Relaxed structures: VZn3Ga3

In VZn3Ga3, a fraction x of the Zn atoms was replaced by Cd. Every composition used one cell of 7 atoms with 3 of these sites, and the atoms and the lattice relaxed.

VZn3Ga3 (R-3m), relaxed in PBEsol (our DFT code):
{"group": "R-3m", "cell": {"a": 5.261, "c": 13.443}, "sites": [["Ga", "9e", 0, 0.5, 0], ["V", "3a", 0, 0, 0], ["Zn", "9d", 0, 0.5, 0.5]]}

VZn3Ga3 (R-3m), relaxed in GAM (VASP):
{"group": "R-3m", "cell": {"a": 5.386, "c": 13.71}, "sites": [["Ga", "9e", 0, 0.5, 0], ["V", "3a", 0, 0, 0], ["Zn", "9d", 0, 0.5, 0.5]]}

VZn3Ga3 (R-3m), relaxed in LDA (VASP):
{"group": "R-3m", "cell": {"a": 5.207, "c": 13.294}, "sites": [["Ga", "9e", 0, 0.5, 0], ["V", "3a", 0, 0, 0], ["Zn", "9d", 0, 0.5, 0.5]]}

VZn3Ga3 (R-3m), relaxed in r2SCAN+SOC (our DFT code):
{"group": "R-3m", "cell": {"a": 5.28, "c": 13.519}, "sites": [["Ga", "9e", 0, 0.5, 0], ["V", "3a", 0, 0, 0], ["Zn", "9d", 0, 0.5, 0.5]]}

VZn3Ga3 (R-3m), relaxed in HSE06 (our DFT code):
{"group": "R-3m", "cell": {"a": 5.292, "c": 13.735}, "sites": [["Ga", "9e", 0, 0.5, 0], ["V", "3a", 0, 0, 0], ["Zn", "9d", 0, 0.5, 0.5]]}

VZn3Ga3 (R-3m), relaxed in HSEsol (our DFT code):
{"group": "R-3m", "cell": {"a": 5.236, "c": 13.547}, "sites": [["Ga", "9e", 0, 0.5, 0], ["V", "3a", 0, 0, 0], ["Zn", "9d", 0, 0.5, 0.5]]}

VZn2CdGa3 (C2/m), relaxed in PBEsol (our DFT code) (doubtful: the result may have an error that comes from the set-up or the analysis):
{"group": "C2/m", "cell": {"a": 9.371, "b": 5.251, "c": 5.618, "beta": 124.06}, "sites": [["Cd", "2c", 0, 0, 0.5], ["Ga", "2b", 0, 0.5, 0], ["Ga", "4e", 0.25, 0.25, 0], ["V", "2a", 0, 0, 0], ["Zn", "4f", 0.25, 0.25, 0.5]]}

VZn2CdGa3 (C2/m), relaxed in GAM (VASP) (doubtful: the result may have an error that comes from the set-up or the analysis):
{"group": "C2/m", "cell": {"a": 9.61, "b": 5.404, "c": 5.723, "beta": 124.1}, "sites": [["Cd", "2c", 0, 0, 0.5], ["Ga", "2b", 0, 0.5, 0], ["Ga", "4e", 0.25, 0.25, 0], ["V", "2a", 0, 0, 0], ["Zn", "4f", 0.25, 0.25, 0.5]]}

VZn2CdGa3 (C2/m), relaxed in LDA (VASP) (doubtful: the result may have an error that comes from the set-up or the analysis):
{"group": "C2/m", "cell": {"a": 9.278, "b": 5.196, "c": 5.562, "beta": 124.08}, "sites": [["Cd", "2c", 0, 0, 0.5], ["Ga", "2b", 0, 0.5, 0], ["Ga", "4e", 0.25, 0.25, 0], ["V", "2a", 0, 0, 0], ["Zn", "4f", 0.25, 0.25, 0.5]]}

VZn2CdGa3 (C2/m), relaxed in r2SCAN+SOC (our DFT code) (doubtful: the result may have an error that comes from the set-up or the analysis):
{"group": "C2/m", "cell": {"a": 9.414, "b": 5.267, "c": 5.659, "beta": 124.03}, "sites": [["Cd", "2c", 0, 0, 0.5], ["Ga", "2b", 0, 0.5, 0], ["Ga", "4e", 0.25, 0.25, 0], ["V", "2a", 0, 0, 0], ["Zn", "4f", 0.25, 0.25, 0.5]]}

VZn2CdGa3 (C2/m), relaxed in HSE06 (our DFT code) (doubtful: the result may have an error that comes from the set-up or the analysis):
{"group": "C2/m", "cell": {"a": 9.396, "b": 5.291, "c": 5.7, "beta": 123.48}, "sites": [["Cd", "2c", 0, 0, 0.5], ["Ga", "2b", 0, 0.5, 0], ["Ga", "4e", 0.25, 0.25, 0], ["V", "2a", 0, 0, 0], ["Zn", "4f", 0.25, 0.25, 0.5]]}

VZn2CdGa3 (C2/m), relaxed in HSEsol (our DFT code) (doubtful: the result may have an error that comes from the set-up or the analysis):
{"group": "C2/m", "cell": {"a": 9.292, "b": 5.237, "c": 5.627, "beta": 123.59}, "sites": [["Cd", "2c", 0, 0, 0.5], ["Ga", "2b", 0, 0.5, 0], ["Ga", "4e", 0.25, 0.25, 0], ["V", "2a", 0, 0, 0], ["Zn", "4f", 0.25, 0.25, 0.5]]}

VZnCd2Ga3 (C2/m), relaxed in r2SCAN+SOC (our DFT code) (doubtful: the result may have an error that comes from the set-up or the analysis):
{"group": "C2/m", "cell": {"a": 9.231, "b": 5.532, "c": 5.732, "beta": 122.33}, "sites": [["Cd", "4f", 0.25, 0.25, 0.5], ["Ga", "2b", 0, 0.5, 0], ["Ga", "4e", 0.25, 0.25, 0], ["V", "2a", 0, 0, 0], ["Zn", "2c", 0, 0, 0.5]]}

VZnCd2Ga3 (C2/m), relaxed in HSE06 (our DFT code) (doubtful: the result may have an error that comes from the set-up or the analysis):
{"group": "C2/m", "cell": {"a": 9.263, "b": 5.522, "c": 5.796, "beta": 122.33}, "sites": [["Cd", "4f", 0.25, 0.25, 0.5], ["Ga", "2b", 0, 0.5, 0], ["Ga", "4e", 0.25, 0.25, 0], ["V", "2a", 0, 0, 0], ["Zn", "2c", 0, 0, 0.5]]}

VZnCd2Ga3 (C2/m), relaxed in HSEsol (our DFT code) (doubtful: the result may have an error that comes from the set-up or the analysis):
{"group": "C2/m", "cell": {"a": 9.163, "b": 5.46, "c": 5.714, "beta": 122.36}, "sites": [["Cd", "4f", 0.25, 0.25, 0.5], ["Ga", "2b", 0, 0.5, 0], ["Ga", "4e", 0.25, 0.25, 0], ["V", "2a", 0, 0, 0], ["Zn", "2c", 0, 0, 0.5]]}

VCd3Ga3 (R-3m), relaxed in PBEsol (our DFT code):
{"group": "R-3m", "cell": {"a": 5.499, "c": 14.732}, "sites": [["Cd", "9d", 0, 0.5, 0.5], ["Ga", "9e", 0, 0.5, 0], ["V", "3a", 0, 0, 0]]}

VCd3Ga3 (R-3m), relaxed in GAM (VASP):
{"group": "R-3m", "cell": {"a": 5.674, "c": 14.999}, "sites": [["Cd", "9d", 0, 0.5, 0.5], ["Ga", "9e", 0, 0.5, 0], ["V", "3a", 0, 0, 0]]}

VCd3Ga3 (R-3m), relaxed in r2SCAN+SOC (our DFT code):
{"group": "R-3m", "cell": {"a": 5.522, "c": 14.9}, "sites": [["Cd", "9d", 0, 0.5, 0.5], ["Ga", "9e", 0, 0.5, 0], ["V", "3a", 0, 0, 0]]}

VCd3Ga3 (R-3m), relaxed in HSE06 (our DFT code):
{"group": "R-3m", "cell": {"a": 5.523, "c": 15.033}, "sites": [["Cd", "9d", 0, 0.5, 0.5], ["Ga", "9e", 0, 0.5, 0], ["V", "3a", 0, 0, 0]]}

VCd3Ga3 (R-3m), relaxed in HSEsol (our DFT code):
{"group": "R-3m", "cell": {"a": 5.461, "c": 14.811}, "sites": [["Cd", "9d", 0, 0.5, 0.5], ["Ga", "9e", 0, 0.5, 0], ["V", "3a", 0, 0, 0]]}
